Relaxed crystal structures

CsNaS (P4/nmm), relaxed in r2SCAN+rVV10:
{"group": "P4/nmm", "origin": 2, "cell": {"a": 4.763, "c": 7.779}, "sites": [["Na", "2a", 0.75, 0.25, 0], ["Cs", "2c", 0.25, 0.25, 0.6483], ["S", "2c", 0.25, 0.25, 0.1915]]}

Cs2Zn3S4 (C222), relaxed in r2SCAN+rVV10:
{"group": "C222", "cell": {"a": 5.693, "b": 13.844, "c": 5.687}, "sites": [["Zn", "2b", 0, 0.5, 0], ["Zn", "2c", 0.5, 0, 0.5], ["Zn", "2d", 0, 0, 0.5], ["Cs", "4k", 0.25, 0.25, 0.7545], ["S", "8l", 0.2569, 0.0933, 0.2573]]}

Cs2ZnS2 (Ibam), relaxed in r2SCAN+rVV10:
{"group": "Ibam", "cell": {"a": 7.171, "b": 13.796, "c": 6.345}, "sites": [["Zn", "4a", 0, 0, 0.25], ["Cs", "8j", 0.1663, 0.3508, 0], ["S", "8j", 0.1719, 0.0929, 0]]}
